Relaxed crystal structures

Sr2Cu(PO4)2 (C2/m), relaxed in r2SCAN+U:
{"group": "C2/m", "cell": {"a": 11.536, "b": 5.086, "c": 6.573, "beta": 106.52}, "sites": [["Sr", "4i", 0.3285, 0, 0.2836], ["Cu", "2a", 0, 0, 0], ["P", "4i", 0.3574, 0, 0.7914], ["O", "4i", 0.2287, 0, 0.6399], ["O", "4i", 0.451, 0, 0.6697], ["O", "8j", 0.1303, 0.2549, 0.0611]]}

CuRh2O4 (I41/amd), relaxed in r2SCANh:
{"group": "I4_1/amd", "origin": 2, "cell": {"a": 6.165, "c": 7.893}, "sites": [["Cu", "4a", 0, 0.75, 0.125], ["Rh", "8d", 0, 0, 0.5], ["O", "16h", 0, 0.4657, 0.2432]]}

Cu7GaCr6O14 (R-3), relaxed in r2SCAN+U:
{"group": "R-3", "cell": {"a": 7.865, "c": 17.17}, "sites": [["Cu", "3a", 0, 0, 0], ["Cu", "18f", 0.142, 0.4274, 0.0002], ["Ga", "3b", 0, 0, 0.5], ["Cr", "18f", 0.1425, 0.4292, 0.4999], ["O", "6c", 0, 0, 0.1079], ["O", "18f", 0.1437, 0.4291, 0.1083], ["O", "18f", 0.8576, 0.5712, 0.1077]]}

Cu3Al2CrO6 (C2/m), relaxed in r2SCAN+U:
{"group": "C2/m", "cell": {"a": 15.032, "b": 2.875, "c": 11.874, "beta": 106.43}, "sites": [["Al", "2a", 0, 0, 0], ["Cr", "4i", 0.3345, 0, 0.0002], ["Al", "2c", 0, 0, 0.5], ["Al", "4i", 0.3336, 0, 0.5009], ["Cu", "4i", 0.1658, 0, 0.2517], ["Cu", "4i", 0.5006, 0, 0.2509], ["Cu", "4i", 0.8337, 0, 0.2536], ["O", "4i", 0.1257, 0, 0.0884], ["O", "4i", 0.4676, 0, 0.0868], ["O", "4i", 0.7975, 0, 0.0913], ["O", "4i", 0.2037, 0, 0.416], ["O", "4i", 0.5364, 0, 0.4156], ["O", "4i", 0.8704, 0, 0.4174]]}

Cu5Al3Cr2O10 (C2/m), relaxed in r2SCAN+U:
{"group": "C2/m", "cell": {"a": 25.096, "b": 2.883, "c": 11.894, "beta": 106.43}, "sites": [["Al", "2a", 0, 0, 0], ["Cr", "4i", 0.1996, 0, -0.0004], ["Cr", "4i", 0.4012, 0, 0.0008], ["Al", "2c", 0, 0, 0.5], ["Al", "4i", 0.1999, 0, 0.4993], ["Al", "4i", 0.4003, 0, 0.5017], ["Cu", "4i", 0.0992, 0, 0.251], ["Cu", "4i", 0.3004, 0, 0.254], ["Cu", "4i", 0.5004, 0, 0.2509], ["Cu", "4i", 0.7, 0, 0.253], ["Cu", "4i", 0.9006, 0, 0.2543], ["O", "4i", 0.0752, 0, 0.0878], ["O", "4i", 0.2785, 0, 0.0915], ["O", "4i", 0.4809, 0, 0.087], ["O", "4i", 0.6778, 0, 0.0907], ["O", "4i", 0.8794, 0, 0.092], ["O", "4i", 0.122, 0, 0.415], ["O", "4i", 0.3225, 0, 0.4178], ["O", "4i", 0.5217, 0, 0.4155], ["O", "4i", 0.7223, 0, 0.4166], ["O", "4i", 0.9222, 0, 0.4181]]}

Cu5Cr2TiO8 (C2/m), relaxed in r2SCAN+U:
{"group": "I2/m", "cell": {"a": 10.558, "b": 2.98, "c": 11.573, "beta": 98.94}, "sites": [["Cu", "2a", 0, 0, 0], ["Ti", "2d", 0.5, 0, 0], ["Cr", "4i", 0.75, 0, 0.5004], ["Cu", "4i", 0.8621, 0, 0.2504], ["Cu", "4i", 0.3708, 0, 0.2547], ["O", "4i", 0.8249, 0, 0.0922], ["O", "4i", 0.0919, 0, 0.5873], ["O", "4i", 0.3574, 0, 0.091], ["O", "4i", 0.6056, 0, 0.584]]}

Cu2FeGa3O8 (C2/m), relaxed in r2SCAN+U:
{"group": "I2/m", "cell": {"a": 5.813, "b": 5.716, "c": 8.711, "beta": 88.96}, "sites": [["Fe", "2a", 0, 0, 0], ["Ga", "2d", 0.5, 0, 0], ["Cu", "4f", 0.25, 0.25, 0.75], ["Ga", "4i", 0.2468, 0, 0.3603], ["O", "4i", 0.9837, 0, 0.2375], ["O", "4i", 0.5131, 0, 0.2325], ["O", "8j", 0.2533, 0.237, 0.014]]}

Cu2FeAlO4 (R-3m), relaxed in r2SCANh:
{"group": "R-3m", "cell": {"a": 2.923, "c": 34.183}, "sites": [["Fe", "3a", 0, 0, 0], ["Al", "3b", 0, 0, 0.5], ["Cu", "6c", 0, 0, 0.2484], ["O", "6c", 0, 0, 0.1942], ["O", "6c", 0, 0, 0.3019]]}

Cu2FeAlO4 (R-3m), relaxed in r2SCAN+U:
{"group": "R-3m", "cell": {"a": 2.932, "c": 34.386}, "sites": [["Fe", "3a", 0, 0, 0], ["Al", "3b", 0, 0, 0.5], ["Cu", "6c", 0, 0, 0.2484], ["O", "6c", 0, 0, 0.194], ["O", "6c", 0, 0, 0.3022]]}
